Relaxed surfaces of TiScCu2As3 (R3m)

Miller indices refer to the conventional cell with roughly a = 3.8 Å, c = 28.1 Å. A slab's termination, or an adsorbate's site, needn't be the most stable one. Unless it was free, the lattice is the bulk crystal's, which may come from another functional.

A (01-15) slab (12 As, 8 Cu, 4 Sc and 4 Ti atoms), relaxed in r2SCAN with the first 12 atoms held:
28
Lattice="3.8568 0 0 1.9284 10.8784 0 0 0 25.2907" pbc="T T F"
As 3.857 0.156 10.834
Ti 3.857 9.249 11.067
As 1.928 7.427 11.278
Sc 3.857 5.453 11.398
As 1.928 3.57 11.572
Cu 3.857 2.283 12.101
Cu 1.928 10.636 13.189
As 3.857 9.325 13.704
Ti 1.928 7.54 13.937
As 3.857 5.718 14.147
Sc 1.928 3.743 14.267
As 3.857 1.86 14.441
As 1.928 1.61 7.681
Cu 3.857 2.825 8.305
As 3.857 9.043 8.381
Ti 1.928 10.849 8.421
As 3.857 5.279 8.497
Sc 1.928 7.148 8.661
Cu 1.928 4.12 9.231
Cu 1.928 1.578 10.122
Cu 1.928 0.53 15.212
Cu 3.857 8.855 16.055
Ti 3.857 5.827 16.575
As 1.928 7.605 16.708
Sc 3.857 2.133 17.047
As 1.928 4.132 17.053
Cu 1.928 10.008 17.113
As 1.928 0.298 17.657

A (0001) slab (6 As, 4 Cu, 2 Sc and 2 Ti atoms), relaxed in r2SCAN with the first 6 atoms held:
14
Lattice="3.8568 0 0 -1.9284 3.3401 0 0 0 31.9796" pbc="T T F"
Ti 1.928 1.113 12.906
As 0 2.227 14.32
Cu 0 0 15.183
Cu 0 2.227 16.796
As 0 0 17.63
Sc 1.928 1.113 19.159
Cu 0 0 7.842
As 1.928 1.113 8.191
Sc 0 2.227 9.795
As 0 0 11.455
As 0 2.227 20.784
Ti 0 0 22.186
Cu 0 2.227 23.495
As 1.928 1.113 23.99

A (01-18) slab (15 As, 10 Cu, 5 Sc and 5 Ti atoms), relaxed in r2SCAN with the first 9 atoms held:
35
Lattice="3.8568 0 0 0 12.9106 0 0 0 25.5121" pbc="T T F"
As 1.928 9.586 10.808
As 0 12.75 12.286
Sc 1.928 1.714 12.535
Cu 1.928 11.378 12.516
As 0 3.666 12.857
Cu 1.928 8.674 13.016
Ti 1.928 5.489 13.056
As 0 7.281 13.226
As 1.928 10.446 14.704
As 0 4.588 7.253
Sc 1.928 6.341 7.835
Cu 1.928 3.499 7.889
As 0 8.215 8.001
As 0 11.667 8.028
Ti 1.928 9.914 8.416
Cu 1.928 12.682 8.893
As 1.928 2.063 9.71
Sc 0 3.975 10.024
Cu 0 0.787 10.109
Cu 0 11.108 10.424
As 1.928 5.921 10.473
Ti 0 7.727 10.667
Sc 0 12.312 14.914
Cu 0 9.027 15.15
As 1.928 1.398 15.19
Ti 0 3.26 15.47
Cu 0 6.469 15.482
As 1.928 5.091 15.7
Cu 1.928 7.165 16.895
Sc 1.928 10.142 17.304
Cu 1.928 3.588 17.438
As 0 8.253 17.5
Ti 1.928 0.882 17.601
As 0 12.054 17.718
As 0 2.574 18.18

A (0 1 -1 11) slab (18 As, 12 Cu, 6 Sc and 6 Ti atoms), relaxed in r2SCAN with the first 18 atoms held:
42
Lattice="3.8568 0 0 1.9284 15.4059 0 0 0 27.1389" pbc="T T F"
Cu 3.857 12.432 11.515
As 1.928 13.823 11.503
As 1.928 8.274 11.573
Cu 3.857 9.683 11.584
Sc 1.928 0.229 12.042
As 3.857 2.107 12.667
Ti 1.928 3.876 13.15
Cu 1.928 9.776 13.541
As 3.857 11.168 13.529
As 3.857 5.619 13.599
Cu 1.928 7.028 13.61
Sc 1.928 12.98 14.069
As 3.857 14.857 14.693
Ti 3.857 1.221 15.177
As 1.928 2.964 15.626
Cu 3.857 4.373 15.636
Cu 3.857 7.121 15.567
As 1.928 8.512 15.555
As 3.857 3.966 7.281
Cu 1.928 2.786 7.72
Sc 1.928 5.604 8.13
As 3.857 7.433 8.596
As 1.928 1.057 9.261
Ti 1.928 9.068 9.288
As 3.857 10.806 9.34
Cu 1.928 15.395 9.84
Sc 3.857 2.899 9.906
Cu 1.928 11.849 10.081
As 1.928 4.747 10.668
Ti 3.857 6.486 11.144
Sc 3.857 10.305 16.054
As 1.928 12.194 16.664
Cu 1.928 1.089 16.969
Cu 1.928 4.803 17.164
Ti 3.857 13.9 17.301
As 3.857 5.864 17.785
As 3.857 0.442 18.014
Sc 1.928 7.708 18.034
As 3.857 9.511 18.774
Ti 1.928 11.229 18.957
Cu 1.928 13.908 19.221
As 3.857 12.799 19.83
